Relaxed structures from a DFT study of these cases:
- interstitial O in Mo3Si (Pm-3n)
- a neutral Mo vacancy in Mo3Si (Pm-3n)
- O trapped at a vacancy of Mo in Mo3Si (Pm-3n)
- a neutral Si vacancy in Mo3Si (Pm-3n)
- O trapped at a vacancy of Si in Mo3Si (Pm-3n)
- O migration by the interstitial mechanism in Mo3Si (Pm-3n)

They can include metastable forms, forms that only their symmetry keeps from distorting, and reference structures, such as a clean host or a free molecule. Many lattices were held, and may come from another functional. Learned potentials proposed many of the starting structures, and made any amorphous part.

A supercell (96 Mo, 1 O and 31 Si atoms), relaxed in r2SCAN:
128
Lattice="9.778 0 9.778 0 9.778 9.778 0 -9.778 9.778" pbc="T T T"
Mo 0.075 0 0.143
Mo 2.445 -1.223 4.888
Si 0.051 0 4.854
Si 4.867 0 4.865
Mo 2.446 1.224 4.888
Mo 0.002 -2.441 6.115
Mo 0.002 2.441 6.115
Mo 1.226 -4.882 7.332
Si 2.438 -2.436 7.334
Mo 1.225 0 7.332
Mo 3.667 0 7.346
Mo 6.117 0 7.332
Si 2.438 2.436 7.334
Mo 1.226 4.883 7.332
Mo 4.888 -2.444 8.554
Mo 4.888 2.444 8.554
Mo 2.432 -6.088 9.789
Si 4.886 -4.886 9.78
Mo 2.441 -3.651 9.782
Mo 2.451 -1.216 9.78
Mo 7.332 -1.23 9.773
Si 4.905 0 9.794
Mo 2.451 1.216 9.78
Mo 7.332 1.23 9.773
Mo 2.441 3.651 9.782
Si 4.886 4.886 9.78
Mo 2.431 6.088 9.789
Mo 4.898 -2.442 11.003
Mo 4.898 2.443 11.003
Mo 3.665 -4.873 12.227
Mo 6.107 -4.89 12.224
Mo 1.216 -4.837 12.234
Si 2.444 -2.42 12.224
Si 7.342 -2.432 12.234
Mo 1.226 0 12.226
Mo 3.696 0 12.221
Mo 6.225 0 12.224
Si 2.445 2.42 12.224
Si 7.342 2.432 12.234
Mo 1.216 4.838 12.234
Mo 3.665 4.874 12.227
Mo 6.107 4.89 12.224
Si 2.424 -7.262 12.265
Mo 8.724 0 12.254
Si 2.424 7.263 12.265
Mo 4.865 -7.337 13.447
Mo 9.776 -2.468 13.442
Mo 4.899 -2.438 13.444
Mo 4.9 2.438 13.444
Mo 9.776 2.468 13.442
Mo 4.865 7.337 13.447
Mo 2.442 -6.099 14.68
Mo 7.328 -6.112 14.666
Si -0.001 -4.879 14.668
Si 4.887 -4.888 14.67
Mo 2.444 -3.66 14.669
Mo 7.333 -3.673 14.671
Mo 2.455 -1.22 14.67
Mo 7.351 -1.228 14.679
Si 4.917 0 14.651
Mo 2.455 1.22 14.669
Mo 7.351 1.228 14.679
Mo 2.444 3.66 14.669
Mo 7.333 3.674 14.671
Si -0.001 4.88 14.668
Si 4.886 4.889 14.67
Mo 2.442 6.099 14.68
Mo 7.328 6.112 14.666
Mo 4.882 -7.335 15.89
Mo 4.896 -2.446 15.884
Mo 4.896 2.446 15.884
Mo 4.882 7.335 15.89
Si 7.328 -7.334 17.109
Mo 3.668 -4.897 17.118
Mo 6.112 -4.889 17.11
Mo 8.552 -4.887 17.107
Si 2.452 -2.462 17.1
Si 7.343 -2.443 17.112
Mo 1.23 0 17.076
Mo 3.674 0 17.098
Mo 6.114 0 17.117
Mo 8.555 0 17.101
Si 7.343 2.443 17.112
Si 2.452 2.462 17.1
Mo 3.668 4.897 17.118
Mo 6.112 4.889 17.11
Mo 8.552 4.887 17.107
Si 7.328 7.334 17.109
Mo 9.77 -7.309 18.33
Mo 4.906 -2.456 18.323
Mo 9.776 -2.434 18.336
Mo 9.776 2.434 18.336
Mo 4.906 2.456 18.322
Mo 9.77 7.309 18.33
Si 9.775 -4.85 19.549
Mo 2.522 -1.269 19.476
Mo 2.522 1.269 19.475
Si 9.775 4.85 19.549
Mo 7.331 -6.103 19.555
Mo 7.335 -3.667 19.558
Mo 7.324 -1.221 19.553
Si 4.895 0 19.58
Si 9.775 0 19.56
Mo 7.324 1.221 19.553
Mo 7.336 3.668 19.557
Mo 7.331 6.103 19.556
Mo 9.736 -7.208 20.793
Mo 4.878 -2.459 20.78
Mo 9.769 -2.427 20.785
Mo 9.769 2.428 20.785
Mo 4.878 2.459 20.78
Mo 9.736 7.208 20.793
O 1.726 0.001 20.897
Mo 8.544 -4.853 22.011
Si 7.313 -2.421 21.997
Mo 3.449 0.001 22.029
Mo 6.015 0 22
Mo 8.517 0 22
Si 7.313 2.421 21.997
Mo 8.544 4.853 22.011
Mo 9.77 -2.418 23.229
Mo 9.77 2.418 23.229
Mo 7.311 -1.22 24.436
Si 9.766 0 24.443
Mo 7.312 1.221 24.436
Mo 9.772 -2.439 25.675
Mo 9.772 2.439 25.675
Mo 8.555 0 26.877
